Relaxed point defects in SnS (P213)

Each is one defect in a periodic cell, named by the atoms that it adds and removes. Nearby atoms may have rearranged, and its site needn't be the most stable one. Unless it was free, the lattice is the bulk crystal's, which may come from another functional.

S in place of one Sn atom (S33Sn31, charge +1, atomic moments summing to 0.7 μB), loosely relaxed in r2SCAN+rVV10:
64
Lattice="11.7091 0 0 0 11.7091 0 0 0 11.7091" pbc="T T T"
Sn 9.027 3.231 0.067
S 3.545 5.148 0.106
S 9.396 6.488 0.075
Sn 9.002 9.09 0.219
Sn 6.203 11.322 0.248
Sn 0.283 0.322 0.343
S 5.872 2.251 0.573
S 11.575 9.432 0.681
S 6.426 5.965 2.245
S 3.416 8.15 2.342
S 0.677 5.747 2.388
S 2.831 2.451 2.493
Sn 9.007 5.786 2.645
Sn 5.993 8.544 2.573
Sn 3.379 5.576 2.689
S 11.679 3.87 2.928
Sn 5.602 2.527 3.121
Sn 8.466 11.475 3.12
Sn 2.64 11.682 3.178
Sn 11.704 9.153 3.264
S 9.179 8.348 3.382
S 8.195 2.362 3.479
S 5.239 0.019 3.57
S 11.039 11.675 3.553
S 0.127 3.723 4.959
S 5.902 8.127 5.169
Sn 5.594 5.526 5.53
Sn 2.764 3.218 5.555
S 2.284 0.668 5.725
Sn 11.379 6.397 5.742
S 8.152 11.052 5.718
Sn 2.633 9.12 5.818
S 8.169 5.208 5.937
Sn 8.423 8.464 5.891
Sn 8.567 2.616 6.046
S 2.258 6.546 6.007
Sn 11.407 0.31 6.135
Sn 5.598 11.418 6.171
S 5.985 2.299 6.483
S 0.079 9.429 6.552
S 2.296 3.491 8.098
S 5.167 5.892 8.105
S 11.003 5.705 8.232
S 3.382 9.229 8.332
Sn 5.888 8.445 8.446
Sn 8.406 5.89 8.513
Sn 11.454 3.088 8.551
Sn 2.599 6.032 8.563
Sn 9.121 0.184 8.97
Sn 3.256 0.041 9.101
Sn 5.797 2.573 9.074
S 8.306 3.371 9.243
Sn 0.236 9.032 9.154
S 6.536 0.031 9.369
S 9.376 9.335 9.358
S 0.679 11.606 9.463
S 5.687 8.132 11.021
S 11.617 3.522 11.123
Sn 0.226 6.099 11.323
Sn 6.097 5.571 11.368
Sn 3.098 8.447 11.473
S 9.418 0.66 11.561
S 3.59 11.028 11.632
Sn 3.288 2.547 11.663

Sn in place of one S atom (S31Sn33, charge -2), loosely relaxed in r2SCAN+rVV10:
64
Lattice="11.7091 0 0 0 11.7091 0 0 0 11.7091" pbc="T T T"
S 3.585 5.203 0.006
Sn 9.113 3.289 0.137
S 9.423 6.52 0.117
Sn 0.325 0.314 0.339
Sn 9.045 9.109 0.259
Sn 6.185 11.407 0.315
S 5.87 2.279 0.632
S 11.627 9.408 0.695
S 0.656 5.931 2.264
S 6.474 5.948 2.263
S 3.507 8.171 2.289
Sn 2.449 2.461 2.433
Sn 11.514 3.426 2.56
Sn 3.243 5.525 2.617
Sn 6.054 8.541 2.559
Sn 9.072 5.811 2.685
Sn 8.469 11.467 3.124
Sn 5.491 2.653 3.241
Sn 0.116 9.126 3.3
S 9.228 8.355 3.389
Sn 2.558 11.522 3.403
S 8.141 2.294 3.478
S 5.177 0.031 3.608
S 11.04 11.643 3.58
S 0.03 3.615 5.189
S 5.922 8.13 5.157
Sn 2.635 3.235 5.507
Sn 5.508 5.521 5.515
Sn 11.384 6.162 5.597
S 8.149 11.036 5.725
Sn 2.674 9.088 5.809
S 2.266 0.661 5.914
S 8.127 5.179 5.893
Sn 8.45 8.449 5.878
Sn 8.559 2.59 6.026
S 2.261 6.503 5.969
Sn 11.393 0.299 6.189
Sn 5.59 11.414 6.161
S 5.979 2.29 6.49
S 0.118 9.43 6.531
S 2.304 3.519 8.148
S 5.165 5.9 8.139
S 11.006 5.76 8.164
Sn 8.428 5.883 8.446
Sn 5.902 8.431 8.437
S 3.42 9.223 8.351
Sn 11.473 3.161 8.472
Sn 2.579 6.062 8.56
Sn 9.119 0.229 9.039
Sn 3.29 0.123 9.109
Sn 5.834 2.643 9.097
Sn 0.287 9.047 9.123
S 8.353 3.4 9.237
S 6.538 0.074 9.427
S 9.418 9.365 9.389
S 0.704 11.63 9.429
S 11.623 3.589 11.048
S 5.76 8.151 11.023
Sn 6.148 5.575 11.373
Sn 0.292 6.197 11.392
Sn 3.157 8.448 11.449
Sn 3.367 2.573 11.476
S 9.421 0.698 11.617
S 3.592 11.034 11.618

Sn in place of one S atom (S31Sn33, charge -1, atomic moments summing to 0.6 μB), loosely relaxed in r2SCAN+rVV10:
64
Lattice="11.7091 0 0 0 11.7091 0 0 0 11.7091" pbc="T T T"
Sn 9.123 3.295 0.108
S 9.409 6.543 0.114
Sn 0.327 0.327 0.341
Sn 9.044 9.136 0.251
Sn 6.188 11.392 0.291
S 5.902 2.28 0.617
S 11.629 9.45 0.706
S 0.638 5.938 2.265
S 6.472 5.94 2.258
S 3.5 8.169 2.303
Sn 2.406 2.423 2.403
Sn 11.491 3.454 2.594
Sn 3.215 5.57 2.568
Sn 6.055 8.535 2.57
Sn 9.061 5.824 2.668
Sn 8.475 11.459 3.139
Sn 5.54 2.579 3.211
Sn 0.094 9.127 3.3
S 9.215 8.358 3.394
Sn 2.582 11.506 3.448
S 8.146 2.307 3.487
S 11.034 11.646 3.595
S 5.187 11.693 3.614
S 11.687 3.619 5.205
S 5.92 8.101 5.162
Sn 2.57 3.219 5.545
Sn 5.506 5.508 5.495
Sn 11.382 6.187 5.61
S 8.148 11.03 5.737
Sn 2.663 9.071 5.823
S 2.259 0.65 5.931
S 8.102 5.181 5.902
S 2.264 6.485 5.946
Sn 8.451 8.442 5.89
Sn 8.54 2.59 6.043
Sn 11.377 0.275 6.197
Sn 5.595 11.401 6.182
S 5.951 2.281 6.49
S 0.115 9.412 6.549
S 5.175 5.906 8.093
S 2.328 3.512 8.151
S 11.012 5.766 8.17
Sn 8.429 5.893 8.447
Sn 5.909 8.439 8.429
S 3.415 9.215 8.352
Sn 11.475 3.166 8.474
Sn 2.592 6.062 8.542
Sn 9.141 0.231 9.03
Sn 3.296 0.104 9.109
Sn 5.848 2.641 9.086
Sn 0.281 9.046 9.142
S 8.364 3.401 9.222
S 6.555 0.083 9.413
S 9.415 9.371 9.388
S 0.714 11.639 9.463
S 11.641 3.595 11.043
S 5.764 8.157 11.015
Sn 6.176 5.595 11.373
Sn 0.271 6.198 11.381
Sn 3.164 8.469 11.441
Sn 3.412 2.606 11.471
S 9.454 0.707 11.616
S 3.598 11.04 11.628
S 3.602 5.213 11.682
